Relaxed structures: Fm-3m Pt(100) on P-3m1 Sm2O2Se(01-11)

8 cells of Pt(100) on 2 of Sm2O2Se(01-11), with [001] along [2-1-10]; the film is strained by −0.2% and −1.9% in the plane and +1.8% along its normal. The learned potential PET-MAD placed the film on the substrate, for up to three pairs of terminations. DFT then relaxed up to 6 Å on each side of the interface, with the rest of the substrate held and the rest of the film rigid, and the same atoms of each slab alone.

The interface (O24Pt48Se12Sm24), relaxed in r2SCAN+rVV10:
108
Lattice="3.9268 0 0 0 15.439 0 0 0 40.96" pbc="T T F"
O 3.926 3.087 6.546
O 1.962 10.806 6.546
Se 1.963 7.395 6.965
Se 0 15.115 6.965
Sm 1.962 2.127 7.068
Sm 3.925 9.847 7.068
Sm 3.926 5.106 7.424
Sm 1.962 12.826 7.424
O 1.963 4.166 8.12
O 3.926 11.886 8.12
O 1.965 1.567 9.237
O 0.001 9.287 9.237
Sm 3.926 0.562 9.907
Sm 1.963 8.282 9.907
Se 3.925 5.965 10.123
Se 1.962 13.685 10.123
Sm 1.965 3.622 10.264
Sm 0.001 11.341 10.264
O 0.002 2.641 10.939
O 1.965 10.36 10.939
O 0 0.104 12.132
O 1.963 7.823 12.132
Sm 0 6.793 12.889
Sm 1.963 14.512 12.889
Se 1.963 4.494 13.024
Se 0 12.214 13.024
Sm 0 2.196 13.159
Sm 1.963 9.915 13.159
O 1.963 1.165 13.916
O 0 8.885 13.916
O 0 6.325 15.185
O 1.963 14.045 15.185
Sm 1.963 5.295 15.942
Sm 0 13.014 15.942
Se 0 2.996 16.077
Se 1.963 10.716 16.077
Sm 1.963 0.698 16.212
Sm 0 8.417 16.212
O 1.963 7.387 16.969
O 0 15.106 16.969
O 1.958 4.852 18.224
O 0.01 12.543 18.183
Sm 3.92 3.81 18.969
Sm 1.972 11.579 19.052
Se 1.96 1.528 19.211
Sm 1.958 6.965 19.195
Se 0.005 9.198 19.163
Sm 0.014 14.605 19.238
O 1.978 13.765 19.854
O 3.92 5.982 19.961
O 3.893 3.374 21.215
O 1.984 10.89 21.236
O 0.024 12.519 21.349
Sm 0.02 10.233 21.998
Sm 1.96 2.455 22.066
Sm 1.992 13.168 22.109
Sm 3.864 5.499 22.19
Se 0.084 0.168 22.683
Se 2.059 7.852 22.655
O 1.886 4.596 22.752
Pt 1.273 1.169 24.722
Pt 1.165 8.956 24.7
Pt 3.136 14.514 24.735
Pt 1.274 4.923 24.779
Pt 3.225 6.899 24.779
Pt 3.151 10.818 24.809
Pt 3.26 3.011 24.889
Pt 1.188 12.636 24.891
Pt 3.194 1.055 26.784
Pt 1.268 2.999 26.826
Pt 3.258 4.992 26.792
Pt 1.242 6.912 26.759
Pt 3.194 8.82 26.784
Pt 1.222 10.702 26.812
Pt 3.18 12.717 26.825
Pt 1.229 14.635 26.789
Pt 1.241 1.101 28.798
Pt 3.219 3.039 28.77
Pt 1.268 4.966 28.777
Pt 3.214 6.887 28.771
Pt 1.244 8.812 28.789
Pt 3.199 10.749 28.786
Pt 1.232 12.672 28.78
Pt 3.202 14.613 28.799
Pt 3.207 1.101 30.771
Pt 1.244 3.031 30.771
Pt 3.207 4.961 30.771
Pt 1.244 6.891 30.771
Pt 3.207 8.821 30.771
Pt 1.244 10.751 30.771
Pt 3.207 12.68 30.771
Pt 1.244 14.61 30.771
Pt 1.243 1.101 32.765
Pt 3.206 3.031 32.765
Pt 1.243 4.961 32.765
Pt 3.206 6.89 32.765
Pt 1.243 8.82 32.765
Pt 3.206 10.75 32.765
Pt 1.243 12.68 32.765
Pt 3.206 14.61 32.765
Pt 3.205 1.101 34.709
Pt 1.242 3.031 34.709
Pt 3.205 4.961 34.709
Pt 1.242 6.891 34.709
Pt 3.205 8.821 34.709
Pt 1.242 10.751 34.709
Pt 3.205 12.681 34.709
Pt 1.242 14.61 34.709

The strained slab of Fm-3m Pt(100) alone (Pt48), relaxed in r2SCAN+rVV10:
48
Lattice="3.9268 0 0 0 15.439 0 0 0 23.04" pbc="T T F"
Pt 1.263 1.18 6.601
Pt 3.226 3.11 6.601
Pt 1.262 5.04 6.601
Pt 3.226 6.969 6.601
Pt 1.262 8.899 6.601
Pt 3.226 10.829 6.601
Pt 1.262 12.759 6.601
Pt 3.226 14.689 6.601
Pt 3.227 1.18 8.543
Pt 1.263 3.109 8.544
Pt 3.227 5.039 8.544
Pt 1.263 6.969 8.544
Pt 3.227 8.899 8.544
Pt 1.263 10.829 8.544
Pt 3.227 12.759 8.544
Pt 1.263 14.689 8.544
Pt 1.264 1.18 10.52
Pt 3.227 3.109 10.52
Pt 1.264 5.039 10.52
Pt 3.228 6.969 10.52
Pt 1.264 8.899 10.52
Pt 3.228 10.829 10.52
Pt 1.264 12.759 10.52
Pt 3.228 14.689 10.52
Pt 3.228 1.179 12.513
Pt 1.265 3.109 12.513
Pt 3.228 5.039 12.513
Pt 1.265 6.969 12.513
Pt 3.228 8.899 12.513
Pt 1.265 10.829 12.513
Pt 3.228 12.759 12.513
Pt 1.265 14.688 12.513
Pt 1.264 1.179 14.506
Pt 3.227 3.109 14.506
Pt 1.264 5.039 14.506
Pt 3.227 6.968 14.506
Pt 1.264 8.898 14.506
Pt 3.227 10.828 14.506
Pt 1.264 12.758 14.506
Pt 3.227 14.688 14.506
Pt 3.226 1.179 16.451
Pt 1.263 3.109 16.451
Pt 3.226 5.039 16.451
Pt 1.263 6.969 16.451
Pt 3.226 8.899 16.451
Pt 1.263 10.829 16.451
Pt 3.226 12.759 16.451
Pt 1.263 14.688 16.451
